Relaxed structures from a DFT study of atomic H adsorbed on Ir(111) precovered with 5.8 NH per nm²

They can include metastable forms and reference structures, such as a clean host or a free molecule. Learned potentials proposed many of the starting structures, and made any amorphous part.

A slab (H6Ir96N6), relaxed in rev-vdW-DF2 with the first 64 atoms held:
108
Lattice="10.9144 0 0 -5.4572 9.4522 0 0 0 27.5" pbc="T T F"
Ir 1.364 0.788 6
Ir 4.093 0.788 6
Ir 6.822 0.788 6
Ir 9.55 0.788 6
Ir 0 3.151 6
Ir 2.729 3.151 6
Ir 5.457 3.151 6
Ir 8.186 3.151 6
Ir -1.364 5.514 6
Ir 1.364 5.514 6
Ir 4.093 5.514 6
Ir 6.822 5.514 6
Ir -2.729 7.877 6
Ir 0 7.877 6
Ir 2.729 7.877 6
Ir 5.457 7.877 6
Ir 0 0 8.228
Ir 2.729 0 8.228
Ir 5.457 0 8.228
Ir 8.186 0 8.228
Ir -1.364 2.363 8.228
Ir 1.364 2.363 8.228
Ir 4.093 2.363 8.228
Ir 6.822 2.363 8.228
Ir -2.729 4.726 8.228
Ir 0 4.726 8.228
Ir 2.729 4.726 8.228
Ir 5.457 4.726 8.228
Ir -4.093 7.089 8.228
Ir -1.364 7.089 8.228
Ir 1.364 7.089 8.228
Ir 4.093 7.089 8.228
Ir 0 1.575 10.456
Ir 2.729 1.575 10.456
Ir 5.457 1.575 10.456
Ir 8.186 1.575 10.456
Ir -1.364 3.938 10.456
Ir 1.364 3.938 10.456
Ir 4.093 3.938 10.456
Ir 6.822 3.938 10.456
Ir -2.729 6.301 10.456
Ir 0 6.301 10.456
Ir 2.729 6.301 10.456
Ir 5.457 6.301 10.456
Ir -4.093 8.665 10.456
Ir -1.364 8.665 10.456
Ir 1.364 8.665 10.456
Ir 4.093 8.665 10.456
Ir 1.364 0.788 12.684
Ir 4.093 0.788 12.684
Ir 6.822 0.788 12.684
Ir 9.55 0.788 12.684
Ir 0 3.151 12.684
Ir 2.729 3.151 12.684
Ir 5.457 3.151 12.684
Ir 8.186 3.151 12.684
Ir -1.364 5.514 12.684
Ir 1.364 5.514 12.684
Ir 4.093 5.514 12.684
Ir 6.822 5.514 12.684
Ir -2.729 7.877 12.684
Ir 0 7.877 12.684
Ir 2.729 7.877 12.684
Ir 5.457 7.877 12.684
Ir -0.003 0.003 14.917
Ir 5.455 0.003 14.917
Ir 1.367 2.368 14.893
Ir 4.094 2.352 14.92
Ir 6.824 2.368 14.893
Ir 9.551 2.352 14.92
Ir -2.719 4.724 14.919
Ir 0.003 4.731 14.894
Ir 2.738 4.723 14.919
Ir 5.46 4.731 14.894
Ir -4.086 7.084 14.92
Ir -1.362 7.085 14.861
Ir 1.371 7.084 14.919
Ir 4.095 7.085 14.861
Ir -2.726 9.446 14.89
Ir 2.732 9.446 14.889
Ir -1.404 3.89 17.128
Ir 4.052 3.89 17.128
Ir -2.764 6.248 17.142
Ir 2.694 6.247 17.142
Ir 0.016 6.302 17.15
Ir 5.474 6.302 17.149
Ir -1.38 8.628 17.127
Ir 4.077 8.629 17.126
Ir -4.092 8.652 17.11
Ir 1.366 8.652 17.109
Ir 2.733 1.538 17.153
Ir 8.189 1.538 17.153
Ir 1.389 3.969 17.164
Ir 6.847 3.969 17.164
Ir -0.059 1.52 17.302
Ir 5.398 1.519 17.302
N 1.416 0.71 18.44
N 6.872 0.711 18.44
N -0.006 3.223 18.415
N 5.451 3.222 18.415
N -1.388 7.053 18.388
N 4.069 7.053 18.388
H -0.013 3.25 19.439
H 5.445 3.252 19.438
H -1.388 7.041 19.412
H 4.069 7.041 19.412
H 1.439 0.692 19.463
H 6.896 0.69 19.463

A slab (H6Ir96N6), relaxed in rev-vdW-DF2 with the first 64 atoms held:
108
Lattice="10.9144 0 0 -5.4572 9.4522 0 0 0 27.5" pbc="T T F"
Ir 1.364 0.788 6
Ir 4.093 0.788 6
Ir 6.822 0.788 6
Ir 9.55 0.788 6
Ir 0 3.151 6
Ir 2.729 3.151 6
Ir 5.457 3.151 6
Ir 8.186 3.151 6
Ir -1.364 5.514 6
Ir 1.364 5.514 6
Ir 4.093 5.514 6
Ir 6.822 5.514 6
Ir -2.729 7.877 6
Ir 0 7.877 6
Ir 2.729 7.877 6
Ir 5.457 7.877 6
Ir 0 0 8.228
Ir 2.729 0 8.228
Ir 5.457 0 8.228
Ir 8.186 0 8.228
Ir -1.364 2.363 8.228
Ir 1.364 2.363 8.228
Ir 4.093 2.363 8.228
Ir 6.822 2.363 8.228
Ir -2.729 4.726 8.228
Ir 0 4.726 8.228
Ir 2.729 4.726 8.228
Ir 5.457 4.726 8.228
Ir -4.093 7.089 8.228
Ir -1.364 7.089 8.228
Ir 1.364 7.089 8.228
Ir 4.093 7.089 8.228
Ir 0 1.575 10.456
Ir 2.729 1.575 10.456
Ir 5.457 1.575 10.456
Ir 8.186 1.575 10.456
Ir -1.364 3.938 10.456
Ir 1.364 3.938 10.456
Ir 4.093 3.938 10.456
Ir 6.822 3.938 10.456
Ir -2.729 6.301 10.456
Ir 0 6.301 10.456
Ir 2.729 6.301 10.456
Ir 5.457 6.301 10.456
Ir -4.093 8.665 10.456
Ir -1.364 8.665 10.456
Ir 1.364 8.665 10.456
Ir 4.093 8.665 10.456
Ir 1.364 0.788 12.684
Ir 4.093 0.788 12.684
Ir 6.822 0.788 12.684
Ir 9.55 0.788 12.684
Ir 0 3.151 12.684
Ir 2.729 3.151 12.684
Ir 5.457 3.151 12.684
Ir 8.186 3.151 12.684
Ir -1.364 5.514 12.684
Ir 1.364 5.514 12.684
Ir 4.093 5.514 12.684
Ir 6.822 5.514 12.684
Ir -2.729 7.877 12.684
Ir 0 7.877 12.684
Ir 2.729 7.877 12.684
Ir 5.457 7.877 12.684
Ir 2.734 0.007 14.883
Ir 8.188 0.01 14.91
Ir 1.372 2.376 14.912
Ir 4.097 2.361 14.91
Ir 6.816 2.362 14.881
Ir 9.555 2.351 14.915
Ir -2.728 4.733 14.902
Ir -0.005 4.718 14.896
Ir 2.736 4.716 14.883
Ir 5.468 4.716 14.903
Ir -4.094 7.096 14.921
Ir -1.351 7.086 14.896
Ir 1.378 7.089 14.913
Ir 4.086 7.08 14.915
Ir -5.449 9.446 14.908
Ir -0.01 9.445 14.909
Ir 0.031 1.576 17.123
Ir -1.364 3.937 17.107
Ir 1.346 3.941 17.134
Ir 6.85 3.949 17.14
Ir -2.711 6.304 17.11
Ir 0.015 6.288 17.109
Ir 5.464 6.272 17.111
Ir -1.349 8.635 17.137
Ir 1.355 8.667 17.117
Ir 4.097 8.658 17.09
Ir 2.768 1.642 17.162
Ir 5.393 1.559 17.169
Ir 4.152 3.872 17.165
Ir 8.257 1.536 17.294
Ir 2.739 6.36 17.297
Ir -4.145 8.62 17.297
N 6.757 0.745 18.421
N 1.388 0.862 18.422
N 8.218 3.221 18.434
N 1.297 5.484 18.437
N 4.172 5.457 18.423
N -2.662 7.819 18.437
H 6.74 0.719 19.444
H 1.377 0.891 19.446
H 4.2 5.454 19.447
H 8.227 3.259 19.457
H 1.258 5.477 19.46
H -2.637 7.791 19.461

A slab (H6Ir96N6), relaxed in rev-vdW-DF2 with the first 64 atoms held:
108
Lattice="10.9144 0 0 -5.4572 9.4522 0 0 0 27.5" pbc="T T F"
Ir 1.364 0.788 6
Ir 4.093 0.788 6
Ir 6.822 0.788 6
Ir 9.55 0.788 6
Ir 0 3.151 6
Ir 2.729 3.151 6
Ir 5.457 3.151 6
Ir 8.186 3.151 6
Ir -1.364 5.514 6
Ir 1.364 5.514 6
Ir 4.093 5.514 6
Ir 6.822 5.514 6
Ir -2.729 7.877 6
Ir 0 7.877 6
Ir 2.729 7.877 6
Ir 5.457 7.877 6
Ir 0 0 8.228
Ir 2.729 0 8.228
Ir 5.457 0 8.228
Ir 8.186 0 8.228
Ir -1.364 2.363 8.228
Ir 1.364 2.363 8.228
Ir 4.093 2.363 8.228
Ir 6.822 2.363 8.228
Ir -2.729 4.726 8.228
Ir 0 4.726 8.228
Ir 2.729 4.726 8.228
Ir 5.457 4.726 8.228
Ir -4.093 7.089 8.228
Ir -1.364 7.089 8.228
Ir 1.364 7.089 8.228
Ir 4.093 7.089 8.228
Ir 0 1.575 10.456
Ir 2.729 1.575 10.456
Ir 5.457 1.575 10.456
Ir 8.186 1.575 10.456
Ir -1.364 3.938 10.456
Ir 1.364 3.938 10.456
Ir 4.093 3.938 10.456
Ir 6.822 3.938 10.456
Ir -2.729 6.301 10.456
Ir 0 6.301 10.456
Ir 2.729 6.301 10.456
Ir 5.457 6.301 10.456
Ir -4.093 8.665 10.456
Ir -1.364 8.665 10.456
Ir 1.364 8.665 10.456
Ir 4.093 8.665 10.456
Ir 1.364 0.788 12.684
Ir 4.093 0.788 12.684
Ir 6.822 0.788 12.684
Ir 9.55 0.788 12.684
Ir 0 3.151 12.684
Ir 2.729 3.151 12.684
Ir 5.457 3.151 12.684
Ir 8.186 3.151 12.684
Ir -1.364 5.514 12.684
Ir 1.364 5.514 12.684
Ir 4.093 5.514 12.684
Ir 6.822 5.514 12.684
Ir -2.729 7.877 12.684
Ir 0 7.877 12.684
Ir 2.729 7.877 12.684
Ir 5.457 7.877 12.684
Ir 2.733 0.001 14.898
Ir 5.46 0.01 14.858
Ir -1.355 2.354 14.911
Ir 1.372 2.368 14.887
Ir 6.824 2.355 14.924
Ir 0.004 4.727 14.898
Ir 2.732 4.736 14.859
Ir 5.455 4.723 14.869
Ir 8.181 4.721 14.898
Ir -4.084 7.08 14.911
Ir -1.357 7.094 14.887
Ir 4.096 7.081 14.924
Ir 2.726 9.45 14.869
Ir 5.452 9.448 14.898
Ir 4.101 2.386 14.953
Ir 1.372 7.112 14.953
Ir 0.024 1.62 17.148
Ir 2.725 1.557 17.117
Ir 5.467 1.569 17.126
Ir 8.235 1.642 17.142
Ir 1.383 3.939 17.13
Ir 6.836 3.914 17.135
Ir -2.704 6.346 17.148
Ir -0.004 6.283 17.117
Ir 2.738 6.295 17.126
Ir 5.507 6.368 17.142
Ir 4.107 8.64 17.136
Ir -1.345 8.665 17.13
Ir -1.351 3.906 17.166
Ir -4.079 8.632 17.165
Ir 4.107 3.869 17.312
Ir 1.378 8.595 17.312
N 5.393 0.035 18.433
N 8.29 0.073 18.402
N 1.37 0.779 18.408
N 2.664 4.761 18.432
N 5.562 4.799 18.402
N -1.359 5.505 18.408
H 8.338 0.1 19.425
H 1.372 0.778 19.431
H 5.609 4.825 19.425
H -1.357 5.504 19.431
H 5.363 0.06 19.456
H 2.635 4.786 19.456

A slab (H6Ir96N6), relaxed in rev-vdW-DF2 with the first 64 atoms held:
108
Lattice="10.9144 0 0 -5.4572 9.4522 0 0 0 27.5" pbc="T T F"
Ir 1.364 0.788 6
Ir 4.093 0.788 6
Ir 6.822 0.788 6
Ir 9.55 0.788 6
Ir 0 3.151 6
Ir 2.729 3.151 6
Ir 5.457 3.151 6
Ir 8.186 3.151 6
Ir -1.364 5.514 6
Ir 1.364 5.514 6
Ir 4.093 5.514 6
Ir 6.822 5.514 6
Ir -2.729 7.877 6
Ir 0 7.877 6
Ir 2.729 7.877 6
Ir 5.457 7.877 6
Ir 0 0 8.228
Ir 2.729 0 8.228
Ir 5.457 0 8.228
Ir 8.186 0 8.228
Ir -1.364 2.363 8.228
Ir 1.364 2.363 8.228
Ir 4.093 2.363 8.228
Ir 6.822 2.363 8.228
Ir -2.729 4.726 8.228
Ir 0 4.726 8.228
Ir 2.729 4.726 8.228
Ir 5.457 4.726 8.228
Ir -4.093 7.089 8.228
Ir -1.364 7.089 8.228
Ir 1.364 7.089 8.228
Ir 4.093 7.089 8.228
Ir 0 1.575 10.456
Ir 2.729 1.575 10.456
Ir 5.457 1.575 10.456
Ir 8.186 1.575 10.456
Ir -1.364 3.938 10.456
Ir 1.364 3.938 10.456
Ir 4.093 3.938 10.456
Ir 6.822 3.938 10.456
Ir -2.729 6.301 10.456
Ir 0 6.301 10.456
Ir 2.729 6.301 10.456
Ir 5.457 6.301 10.456
Ir -4.093 8.665 10.456
Ir -1.364 8.665 10.456
Ir 1.364 8.665 10.456
Ir 4.093 8.665 10.456
Ir 1.364 0.788 12.684
Ir 4.093 0.788 12.684
Ir 6.822 0.788 12.684
Ir 9.55 0.788 12.684
Ir 0 3.151 12.684
Ir 2.729 3.151 12.684
Ir 5.457 3.151 12.684
Ir 8.186 3.151 12.684
Ir -1.364 5.514 12.684
Ir 1.364 5.514 12.684
Ir 4.093 5.514 12.684
Ir 6.822 5.514 12.684
Ir -2.729 7.877 12.684
Ir 0 7.877 12.684
Ir 2.729 7.877 12.684
Ir 5.457 7.877 12.684
Ir 2.735 0.004 14.89
Ir 8.178 0.006 14.928
Ir -1.362 2.37 14.886
Ir 1.351 2.359 14.898
Ir 4.097 2.377 14.917
Ir 6.83 2.359 14.909
Ir -2.722 4.736 14.905
Ir 0.007 4.726 14.922
Ir 2.729 4.733 14.898
Ir 5.465 4.713 14.911
Ir -1.35 7.078 14.897
Ir 1.373 7.085 14.883
Ir 4.088 7.092 14.913
Ir 6.815 7.081 14.907
Ir -5.45 9.447 14.888
Ir -0.003 9.44 14.906
Ir 0.022 1.539 17.147
Ir 5.459 1.523 17.086
Ir 2.721 1.571 17.119
Ir 6.852 3.94 17.125
Ir -2.729 6.313 17.141
Ir 0.019 6.257 17.133
Ir 5.463 6.287 17.104
Ir -4.074 8.65 17.13
Ir -1.368 8.707 17.147
Ir 1.319 8.664 17.13
Ir 4.144 8.677 17.104
Ir 1.298 3.883 17.152
Ir -1.336 3.995 17.163
Ir 2.735 6.327 17.23
Ir 8.142 1.536 17.304
Ir 4.159 3.891 17.286
N 9.621 0.727 18.442
N 2.666 3.093 18.419
N 8.201 3.228 18.432
N 1.294 7.122 18.435
N -2.712 7.885 18.416
N 4.167 5.555 18.454
H 2.655 3.058 19.442
H -2.726 7.89 19.439
H 9.654 0.709 19.466
H 8.185 3.264 19.456
H 4.196 5.582 19.478
H 1.269 7.133 19.459

A slab (H7Ir96N6), relaxed in rev-vdW-DF2 with the first 64 atoms held:
109
Lattice="10.9144 0 0 -5.4572 9.4522 0 0 0 27.5" pbc="T T F"
Ir 1.364 0.788 6
Ir 4.093 0.788 6
Ir 6.822 0.788 6
Ir 9.55 0.788 6
Ir 0 3.151 6
Ir 2.729 3.151 6
Ir 5.457 3.151 6
Ir 8.186 3.151 6
Ir -1.364 5.514 6
Ir 1.364 5.514 6
Ir 4.093 5.514 6
Ir 6.822 5.514 6
Ir -2.729 7.877 6
Ir 0 7.877 6
Ir 2.729 7.877 6
Ir 5.457 7.877 6
Ir 0 0 8.228
Ir 2.729 0 8.228
Ir 5.457 0 8.228
Ir 8.186 0 8.228
Ir -1.364 2.363 8.228
Ir 1.364 2.363 8.228
Ir 4.093 2.363 8.228
Ir 6.822 2.363 8.228
Ir -2.729 4.726 8.228
Ir 0 4.726 8.228
Ir 2.729 4.726 8.228
Ir 5.457 4.726 8.228
Ir -4.093 7.089 8.228
Ir -1.364 7.089 8.228
Ir 1.364 7.089 8.228
Ir 4.093 7.089 8.228
Ir 0 1.575 10.456
Ir 2.729 1.575 10.456
Ir 5.457 1.575 10.456
Ir 8.186 1.575 10.456
Ir -1.364 3.938 10.456
Ir 1.364 3.938 10.456
Ir 4.093 3.938 10.456
Ir 6.822 3.938 10.456
Ir -2.729 6.301 10.456
Ir 0 6.301 10.456
Ir 2.729 6.301 10.456
Ir 5.457 6.301 10.456
Ir -4.093 8.665 10.456
Ir -1.364 8.665 10.456
Ir 1.364 8.665 10.456
Ir 4.093 8.665 10.456
Ir 1.364 0.788 12.684
Ir 4.093 0.788 12.684
Ir 6.822 0.788 12.684
Ir 9.55 0.788 12.684
Ir 0 3.151 12.684
Ir 2.729 3.151 12.684
Ir 5.457 3.151 12.684
Ir 8.186 3.151 12.684
Ir -1.364 5.514 12.684
Ir 1.364 5.514 12.684
Ir 4.093 5.514 12.684
Ir 6.822 5.514 12.684
Ir -2.729 7.877 12.684
Ir 0 7.877 12.684
Ir 2.729 7.877 12.684
Ir 5.457 7.877 12.684
Ir 2.731 0.005 14.882
Ir 8.194 0.006 14.919
Ir 9.555 2.345 14.914
Ir 1.37 2.373 14.912
Ir 4.097 2.361 14.907
Ir 6.819 2.359 14.882
Ir -2.728 4.734 14.899
Ir -0.005 4.719 14.895
Ir 2.738 4.72 14.883
Ir 5.468 4.72 14.905
Ir -1.353 7.085 14.894
Ir 1.383 7.093 14.912
Ir 4.088 7.085 14.923
Ir 6.814 7.099 14.919
Ir -0.006 9.444 14.912
Ir 5.459 9.444 14.919
Ir 0.036 1.584 17.121
Ir -1.365 3.938 17.104
Ir 1.345 3.94 17.133
Ir 6.851 3.949 17.137
Ir -2.711 6.304 17.108
Ir 0.015 6.287 17.106
Ir 5.47 6.265 17.112
Ir -1.35 8.634 17.134
Ir 1.346 8.666 17.117
Ir 2.769 1.643 17.163
Ir 5.393 1.559 17.171
Ir 4.154 3.868 17.168
Ir 4.098 8.658 17.162
Ir 8.248 1.549 17.283
Ir 2.732 6.345 17.279
Ir -4.128 8.623 17.282
N 6.759 0.747 18.418
N 1.388 0.86 18.419
N 8.218 3.225 18.433
N 1.296 5.483 18.435
N 4.168 5.457 18.418
N -2.66 7.818 18.436
H 4.1 8.647 18.768
H 6.749 0.721 19.442
H 1.371 0.883 19.442
H 4.191 5.463 19.442
H 8.225 3.257 19.457
H 1.263 5.479 19.458
H -2.64 7.795 19.459

A slab (H7Ir96N6), relaxed in rev-vdW-DF2 with the first 64 atoms held:
109
Lattice="10.9144 0 0 -5.4572 9.4522 0 0 0 27.5" pbc="T T F"
Ir 1.364 0.788 6
Ir 4.093 0.788 6
Ir 6.822 0.788 6
Ir 9.55 0.788 6
Ir 0 3.151 6
Ir 2.729 3.151 6
Ir 5.457 3.151 6
Ir 8.186 3.151 6
Ir -1.364 5.514 6
Ir 1.364 5.514 6
Ir 4.093 5.514 6
Ir 6.822 5.514 6
Ir -2.729 7.877 6
Ir 0 7.877 6
Ir 2.729 7.877 6
Ir 5.457 7.877 6
Ir 0 0 8.228
Ir 2.729 0 8.228
Ir 5.457 0 8.228
Ir 8.186 0 8.228
Ir -1.364 2.363 8.228
Ir 1.364 2.363 8.228
Ir 4.093 2.363 8.228
Ir 6.822 2.363 8.228
Ir -2.729 4.726 8.228
Ir 0 4.726 8.228
Ir 2.729 4.726 8.228
Ir 5.457 4.726 8.228
Ir -4.093 7.089 8.228
Ir -1.364 7.089 8.228
Ir 1.364 7.089 8.228
Ir 4.093 7.089 8.228
Ir 0 1.575 10.456
Ir 2.729 1.575 10.456
Ir 5.457 1.575 10.456
Ir 8.186 1.575 10.456
Ir -1.364 3.938 10.456
Ir 1.364 3.938 10.456
Ir 4.093 3.938 10.456
Ir 6.822 3.938 10.456
Ir -2.729 6.301 10.456
Ir 0 6.301 10.456
Ir 2.729 6.301 10.456
Ir 5.457 6.301 10.456
Ir -4.093 8.665 10.456
Ir -1.364 8.665 10.456
Ir 1.364 8.665 10.456
Ir 4.093 8.665 10.456
Ir 1.364 0.788 12.684
Ir 4.093 0.788 12.684
Ir 6.822 0.788 12.684
Ir 9.55 0.788 12.684
Ir 0 3.151 12.684
Ir 2.729 3.151 12.684
Ir 5.457 3.151 12.684
Ir 8.186 3.151 12.684
Ir -1.364 5.514 12.684
Ir 1.364 5.514 12.684
Ir 4.093 5.514 12.684
Ir 6.822 5.514 12.684
Ir -2.729 7.877 12.684
Ir 0 7.877 12.684
Ir 2.729 7.877 12.684
Ir 5.457 7.877 12.684
Ir 0.002 0.006 14.898
Ir 5.461 0.011 14.907
Ir 8.192 0 14.922
Ir -1.357 2.36 14.881
Ir 1.36 2.365 14.911
Ir 4.087 2.356 14.902
Ir 6.838 2.357 14.903
Ir -0.009 4.734 14.925
Ir 2.734 4.72 14.886
Ir 5.466 4.728 14.894
Ir 8.182 4.718 14.919
Ir -4.087 7.099 14.917
Ir -1.36 7.081 14.912
Ir 1.363 7.098 14.885
Ir 4.078 7.084 14.895
Ir -2.722 9.437 14.91
Ir 8.211 1.523 17.137
Ir 2.736 1.561 17.101
Ir 5.455 1.59 17.132
Ir -1.382 3.912 17.108
Ir 4.103 3.919 17.129
Ir 1.414 3.95 17.102
Ir -2.719 6.267 17.119
Ir 2.745 6.264 17.144
Ir 5.414 6.316 17.091
Ir -1.338 8.66 17.121
Ir 0.009 1.596 17.231
Ir 6.821 3.966 17.22
Ir 4.021 8.609 17.155
Ir 1.387 8.722 17.163
Ir -0.042 6.265 17.305
Ir -4.037 8.623 17.284
N 9.489 2.389 18.44
N 5.43 3.131 18.433
H 7.485 5.148 18.367
N 1.432 5.454 18.441
N 5.389 7.821 18.422
N 0.012 7.956 18.434
N 1.442 0.831 18.452
H 5.383 7.778 19.445
H 1.466 0.856 19.477
H 9.466 2.402 19.465
H 5.396 3.134 19.455
H 1.469 5.439 19.464
H -0.008 7.991 19.458

A slab (H7Ir96N6), relaxed in rev-vdW-DF2 with the first 64 atoms held:
109
Lattice="10.9144 0 0 -5.4572 9.4522 0 0 0 27.5" pbc="T T F"
Ir 1.364 0.788 6
Ir 4.093 0.788 6
Ir 6.822 0.788 6
Ir 9.55 0.788 6
Ir 0 3.151 6
Ir 2.729 3.151 6
Ir 5.457 3.151 6
Ir 8.186 3.151 6
Ir -1.364 5.514 6
Ir 1.364 5.514 6
Ir 4.093 5.514 6
Ir 6.822 5.514 6
Ir -2.729 7.877 6
Ir 0 7.877 6
Ir 2.729 7.877 6
Ir 5.457 7.877 6
Ir 0 0 8.228
Ir 2.729 0 8.228
Ir 5.457 0 8.228
Ir 8.186 0 8.228
Ir -1.364 2.363 8.228
Ir 1.364 2.363 8.228
Ir 4.093 2.363 8.228
Ir 6.822 2.363 8.228
Ir -2.729 4.726 8.228
Ir 0 4.726 8.228
Ir 2.729 4.726 8.228
Ir 5.457 4.726 8.228
Ir -4.093 7.089 8.228
Ir -1.364 7.089 8.228
Ir 1.364 7.089 8.228
Ir 4.093 7.089 8.228
Ir 0 1.575 10.456
Ir 2.729 1.575 10.456
Ir 5.457 1.575 10.456
Ir 8.186 1.575 10.456
Ir -1.364 3.938 10.456
Ir 1.364 3.938 10.456
Ir 4.093 3.938 10.456
Ir 6.822 3.938 10.456
Ir -2.729 6.301 10.456
Ir 0 6.301 10.456
Ir 2.729 6.301 10.456
Ir 5.457 6.301 10.456
Ir -4.093 8.665 10.456
Ir -1.364 8.665 10.456
Ir 1.364 8.665 10.456
Ir 4.093 8.665 10.456
Ir 1.364 0.788 12.684
Ir 4.093 0.788 12.684
Ir 6.822 0.788 12.684
Ir 9.55 0.788 12.684
Ir 0 3.151 12.684
Ir 2.729 3.151 12.684
Ir 5.457 3.151 12.684
Ir 8.186 3.151 12.684
Ir -1.364 5.514 12.684
Ir 1.364 5.514 12.684
Ir 4.093 5.514 12.684
Ir 6.822 5.514 12.684
Ir -2.729 7.877 12.684
Ir 0 7.877 12.684
Ir 2.729 7.877 12.684
Ir 5.457 7.877 12.684
Ir 0.007 0.004 14.923
Ir 2.728 0.006 14.902
Ir 1.361 2.366 14.919
Ir 4.107 2.355 14.899
Ir 6.836 2.366 14.912
Ir 9.545 2.356 14.879
Ir -2.712 4.733 14.925
Ir 0.004 4.716 14.92
Ir 2.735 4.731 14.88
Ir 5.452 4.721 14.896
Ir -1.36 7.076 14.919
Ir 1.372 7.101 14.905
Ir 4.096 7.082 14.91
Ir 6.817 7.093 14.887
Ir 0.001 9.444 14.896
Ir 2.744 9.449 14.911
Ir 0.004 1.546 17.129
Ir 2.764 1.57 17.122
Ir 5.483 1.552 17.126
Ir -1.345 3.913 17.131
Ir 4.13 3.897 17.144
Ir 6.795 3.958 17.103
Ir 0.031 6.307 17.123
Ir 4.159 8.596 17.131
Ir -1.364 8.66 17.111
Ir 1.358 8.668 17.125
Ir 8.202 1.572 17.239
Ir 2.76 6.345 17.152
Ir 5.404 6.266 17.161
Ir -4.088 8.713 17.158
Ir 1.378 3.933 17.266
Ir -2.668 6.271 17.294
N 6.791 0.744 18.441
N -1.29 2.38 18.444
N 2.812 3.091 18.437
N 6.76 5.47 18.428
N 1.386 5.603 18.435
N -2.714 7.958 18.429
H 4.154 8.598 18.74
H 6.771 0.731 19.465
H -1.269 2.371 19.469
H 2.835 3.078 19.461
H 6.733 5.445 19.452
H 1.382 5.623 19.459
H -2.697 7.996 19.452

A slab (H7Ir96N6), relaxed in rev-vdW-DF2 with the first 64 atoms held:
109
Lattice="10.9144 0 0 -5.4572 9.4522 0 0 0 27.5" pbc="T T F"
Ir 1.364 0.788 6
Ir 4.093 0.788 6
Ir 6.822 0.788 6
Ir 9.55 0.788 6
Ir 0 3.151 6
Ir 2.729 3.151 6
Ir 5.457 3.151 6
Ir 8.186 3.151 6
Ir -1.364 5.514 6
Ir 1.364 5.514 6
Ir 4.093 5.514 6
Ir 6.822 5.514 6
Ir -2.729 7.877 6
Ir 0 7.877 6
Ir 2.729 7.877 6
Ir 5.457 7.877 6
Ir 0 0 8.228
Ir 2.729 0 8.228
Ir 5.457 0 8.228
Ir 8.186 0 8.228
Ir -1.364 2.363 8.228
Ir 1.364 2.363 8.228
Ir 4.093 2.363 8.228
Ir 6.822 2.363 8.228
Ir -2.729 4.726 8.228
Ir 0 4.726 8.228
Ir 2.729 4.726 8.228
Ir 5.457 4.726 8.228
Ir -4.093 7.089 8.228
Ir -1.364 7.089 8.228
Ir 1.364 7.089 8.228
Ir 4.093 7.089 8.228
Ir 0 1.575 10.456
Ir 2.729 1.575 10.456
Ir 5.457 1.575 10.456
Ir 8.186 1.575 10.456
Ir -1.364 3.938 10.456
Ir 1.364 3.938 10.456
Ir 4.093 3.938 10.456
Ir 6.822 3.938 10.456
Ir -2.729 6.301 10.456
Ir 0 6.301 10.456
Ir 2.729 6.301 10.456
Ir 5.457 6.301 10.456
Ir -4.093 8.665 10.456
Ir -1.364 8.665 10.456
Ir 1.364 8.665 10.456
Ir 4.093 8.665 10.456
Ir 1.364 0.788 12.684
Ir 4.093 0.788 12.684
Ir 6.822 0.788 12.684
Ir 9.55 0.788 12.684
Ir 0 3.151 12.684
Ir 2.729 3.151 12.684
Ir 5.457 3.151 12.684
Ir 8.186 3.151 12.684
Ir -1.364 5.514 12.684
Ir 1.364 5.514 12.684
Ir 4.093 5.514 12.684
Ir 6.822 5.514 12.684
Ir -2.729 7.877 12.684
Ir 0 7.877 12.684
Ir 2.729 7.877 12.684
Ir 5.457 7.877 12.684
Ir 0.007 0.006 14.881
Ir 5.46 0.011 14.908
Ir -1.358 2.377 14.909
Ir 1.37 2.36 14.907
Ir 4.088 2.363 14.88
Ir 6.828 2.351 14.909
Ir 0.007 4.715 14.881
Ir 2.742 4.715 14.902
Ir 5.458 4.737 14.905
Ir 8.178 4.718 14.9
Ir -4.077 7.084 14.9
Ir -1.35 7.088 14.907
Ir 1.357 7.08 14.912
Ir 4.092 7.095 14.915
Ir -2.739 9.444 14.907
Ir 2.738 9.446 14.907
Ir 8.215 1.575 17.118
Ir -1.367 3.935 17.133
Ir 4.112 3.937 17.138
Ir 6.824 3.903 17.132
Ir -2.681 6.305 17.132
Ir 2.737 6.275 17.106
Ir 5.443 6.322 17.133
Ir -4.08 8.649 17.137
Ir -1.37 8.664 17.112
Ir 1.37 8.657 17.089
Ir 0.042 1.644 17.16
Ir 2.663 1.558 17.166
Ir 1.425 3.868 17.162
Ir 5.52 1.525 17.287
Ir 0.024 6.356 17.292
Ir 4.038 8.63 17.29
H 6.833 5.504 18.128
N 4.026 0.735 18.416
N 9.57 0.869 18.417
N 5.462 3.187 18.436
N -1.387 5.472 18.44
N 1.455 5.456 18.419
N 5.513 7.861 18.44
H 4.024 0.709 19.439
H 9.554 0.886 19.441
H 1.475 5.463 19.443
H 5.47 3.225 19.459
H -1.426 5.464 19.463
H 5.537 7.833 19.463
